Relaxed structures from a DFT study of C (Fd-3m); in shear on (001) along [100]

They can include metastable forms, forms that only their symmetry keeps from distorting, and reference structures, such as a clean host or a free molecule. Many lattices were held, and may come from another functional.

The crystal (C), relaxed in r2SCAN with its shear strain held at 1.4% and its other strains free:
{"group": "Imma", "cell": {"a": 2.499, "b": 2.534, "c": 3.559}, "sites": [["C", "4e", 0, 0.25, 0.1249]]}

The crystal (C), relaxed in r2SCAN with its shear strain held at 3.5% and its other strains free:
{"group": "C2/c", "cell": {"a": 3.559, "b": 3.558, "c": 2.474, "beta": 133.96}, "sites": [["C", "4e", 0, 0.1253, 0.75]]}

The crystal (C), relaxed in r2SCAN with its shear strain held at 7% and its other strains free:
{"group": "C2/c", "cell": {"a": 3.561, "b": 3.558, "c": 2.436, "beta": 132.83}, "sites": [["C", "4e", 0, 0.1255, 0.75]]}

The crystal (C), relaxed in r2SCAN with its shear strain held at 10.5% and its other strains free:
{"group": "C2/c", "cell": {"a": 3.565, "b": 3.556, "c": 2.402, "beta": 131.63}, "sites": [["C", "4e", 0, 0.1257, 0.75]]}

The crystal (C), relaxed in r2SCAN with its shear strain held at 14% and its other strains free:
{"group": "C2/c", "cell": {"a": 3.568, "b": 3.555, "c": 2.371, "beta": 130.34}, "sites": [["C", "4e", 0, 0.1258, 0.75]]}

The crystal (C), relaxed in r2SCAN with its shear strain held at 17.5% and its other strains free:
{"group": "C2/c", "cell": {"a": 3.576, "b": 3.553, "c": 2.345, "beta": 129.02}, "sites": [["C", "4e", 0, 0.1258, 0.75]]}

The crystal (C), relaxed in r2SCAN with its shear strain held at 21% and its other strains free:
{"group": "C2/c", "cell": {"a": 3.584, "b": 3.553, "c": 2.323, "beta": 127.64}, "sites": [["C", "4e", 0, 0.1255, 0.75]]}

The crystal (C), relaxed in r2SCAN with its shear strain held at 24.5% and its other strains free:
{"group": "C2/c", "cell": {"a": 3.596, "b": 3.554, "c": 2.305, "beta": 126.22}, "sites": [["C", "4e", 0, 0.125, 0.75]]}

The crystal (C), relaxed in r2SCAN with its shear strain held at 28% and its other strains free:
{"group": "C2/c", "cell": {"a": 3.61, "b": 3.557, "c": 2.292, "beta": 124.78}, "sites": [["C", "4e", 0, 0.1242, 0.75]]}

The crystal (C), relaxed in r2SCAN with its shear strain held at 31.5% and its other strains free:
{"group": "C2/c", "cell": {"a": 3.629, "b": 3.561, "c": 2.283, "beta": 123.32}, "sites": [["C", "4e", 0, 0.123, 0.75]]}

The crystal (C), relaxed in r2SCAN with its shear strain held at 38.5% and its other strains free:
{"group": "C2/c", "cell": {"a": 3.688, "b": 3.572, "c": 2.282, "beta": 120.52}, "sites": [["C", "4e", 0, 0.1189, 0.75]]}

The crystal (C), relaxed in r2SCAN with its shear strain held at 35% and its other strains free:
{"group": "C2/c", "cell": {"a": 3.658, "b": 3.564, "c": 2.281, "beta": 121.93}, "sites": [["C", "4e", 0, 0.1211, 0.75]]}

The crystal (C), relaxed in r2SCAN with its shear strain held at 42% and its other strains free:
{"group": "C2/c", "cell": {"a": 3.748, "b": 3.588, "c": 2.299, "beta": 119.36}, "sites": [["C", "4e", 0, 0.1142, 0.75]]}

The crystal (C), relaxed in PBEsol with its shear strain held at 1.4% and its other strains free:
{"group": "Imma", "cell": {"a": 2.496, "b": 2.531, "c": 3.554}, "sites": [["C", "4e", 0, 0.25, 0.1248]]}

The crystal (C), relaxed in PBEsol with its shear strain held at 3.5% and its other strains free:
{"group": "C2/c", "cell": {"a": 3.555, "b": 3.554, "c": 2.471, "beta": 133.96}, "sites": [["C", "4e", 0, 0.1255, 0.75]]}

The crystal (C), relaxed in PBEsol with its shear strain held at 7% and its other strains free:
{"group": "C2/c", "cell": {"a": 3.555, "b": 3.553, "c": 2.432, "beta": 132.83}, "sites": [["C", "4e", 0, 0.126, 0.75]]}

The crystal (C), relaxed in PBEsol with its shear strain held at 10.5% and its other strains free:
{"group": "C2/c", "cell": {"a": 3.558, "b": 3.551, "c": 2.398, "beta": 131.61}, "sites": [["C", "4e", 0, 0.1264, 0.75]]}

The crystal (C), relaxed in PBEsol with its shear strain held at 14% and its other strains free:
{"group": "C2/c", "cell": {"a": 3.56, "b": 3.55, "c": 2.367, "beta": 130.31}, "sites": [["C", "4e", 0, 0.1267, 0.75]]}

The crystal (C), relaxed in PBEsol with its shear strain held at 17.5% and its other strains free:
{"group": "C2/c", "cell": {"a": 3.565, "b": 3.546, "c": 2.34, "beta": 128.97}, "sites": [["C", "4e", 0, 0.1269, 0.75]]}

The crystal (C), relaxed in PBEsol with its shear strain held at 21% and its other strains free:
{"group": "C2/c", "cell": {"a": 3.571, "b": 3.546, "c": 2.317, "beta": 127.56}, "sites": [["C", "4e", 0, 0.1269, 0.75]]}

The crystal (C), relaxed in PBEsol with its shear strain held at 24.5% and its other strains free:
{"group": "C2/c", "cell": {"a": 3.58, "b": 3.544, "c": 2.298, "beta": 126.11}, "sites": [["C", "4e", 0, 0.1266, 0.75]]}

The crystal (C), relaxed in PBEsol with its shear strain held at 28% and its other strains free:
{"group": "C2/c", "cell": {"a": 3.591, "b": 3.546, "c": 2.284, "beta": 124.63}, "sites": [["C", "4e", 0, 0.1262, 0.75]]}

The crystal (C), relaxed in PBEsol with its shear strain held at 31.5% and its other strains free:
{"group": "C2/c", "cell": {"a": 3.604, "b": 3.544, "c": 2.273, "beta": 123.14}, "sites": [["C", "4e", 0, 0.1253, 0.75]]}

The crystal (C), relaxed in PBEsol with its shear strain held at 38.5% and its other strains free:
{"group": "C2/c", "cell": {"a": 3.655, "b": 3.548, "c": 2.27, "beta": 120.23}, "sites": [["C", "4e", 0, 0.122, 0.75]]}

The crystal (C), relaxed in PBEsol with its shear strain held at 42% and its other strains free:
{"group": "C2/c", "cell": {"a": 3.698, "b": 3.55, "c": 2.279, "beta": 118.93}, "sites": [["C", "4e", 0, 0.1189, 0.75]]}

The crystal (C), relaxed in PBEsol with its shear strain held at 35% and its other strains free:
{"group": "C2/c", "cell": {"a": 3.628, "b": 3.545, "c": 2.269, "beta": 121.68}, "sites": [["C", "4e", 0, 0.1238, 0.75]]}

The crystal (C), relaxed in RPBE with its shear strain held at 1.4% and its other strains free:
{"group": "Imma", "cell": {"a": 2.52, "b": 2.555, "c": 3.588}, "sites": [["C", "4e", 0, 0.25, 0.1249]]}

The crystal (C), relaxed in RPBE with its shear strain held at 3.5% and its other strains free:
{"group": "C2/c", "cell": {"a": 3.589, "b": 3.588, "c": 2.495, "beta": 133.96}, "sites": [["C", "4e", 0, 0.1253, 0.75]]}

The crystal (C), relaxed in RPBE with its shear strain held at 7% and its other strains free:
{"group": "C2/c", "cell": {"a": 3.59, "b": 3.587, "c": 2.456, "beta": 132.83}, "sites": [["C", "4e", 0, 0.1256, 0.75]]}

The crystal (C), relaxed in RPBE with its shear strain held at 10.5% and its other strains free:
{"group": "C2/c", "cell": {"a": 3.594, "b": 3.586, "c": 2.422, "beta": 131.62}, "sites": [["C", "4e", 0, 0.1258, 0.75]]}

The crystal (C), relaxed in RPBE with its shear strain held at 14% and its other strains free:
{"group": "C2/c", "cell": {"a": 3.597, "b": 3.585, "c": 2.391, "beta": 130.34}, "sites": [["C", "4e", 0, 0.1259, 0.75]]}

The crystal (C), relaxed in RPBE with its shear strain held at 17.5% and its other strains free:
{"group": "C2/c", "cell": {"a": 3.604, "b": 3.584, "c": 2.364, "beta": 129.01}, "sites": [["C", "4e", 0, 0.1259, 0.75]]}

The crystal (C), relaxed in RPBE with its shear strain held at 21% and its other strains free:
{"group": "C2/c", "cell": {"a": 3.613, "b": 3.584, "c": 2.342, "beta": 127.62}, "sites": [["C", "4e", 0, 0.1256, 0.75]]}

The crystal (C), relaxed in RPBE with its shear strain held at 24.5% and its other strains free:
{"group": "C2/c", "cell": {"a": 3.624, "b": 3.585, "c": 2.324, "beta": 126.2}, "sites": [["C", "4e", 0, 0.1251, 0.75]]}

The crystal (C), relaxed in RPBE with its shear strain held at 28% and its other strains free:
{"group": "C2/c", "cell": {"a": 3.638, "b": 3.588, "c": 2.31, "beta": 124.75}, "sites": [["C", "4e", 0, 0.1243, 0.75]]}

The crystal (C), relaxed in RPBE with its shear strain held at 31.5% and its other strains free:
{"group": "C2/c", "cell": {"a": 3.657, "b": 3.592, "c": 2.302, "beta": 123.28}, "sites": [["C", "4e", 0, 0.123, 0.75]]}

The crystal (C), relaxed in RPBE with its shear strain held at 38.5% and its other strains free:
{"group": "C2/c", "cell": {"a": 3.717, "b": 3.606, "c": 2.303, "beta": 120.48}, "sites": [["C", "4e", 0, 0.1186, 0.75]]}

The crystal (C), relaxed in RPBE with its shear strain held at 35% and its other strains free:
{"group": "C2/c", "cell": {"a": 3.687, "b": 3.598, "c": 2.301, "beta": 121.9}, "sites": [["C", "4e", 0, 0.121, 0.75]]}
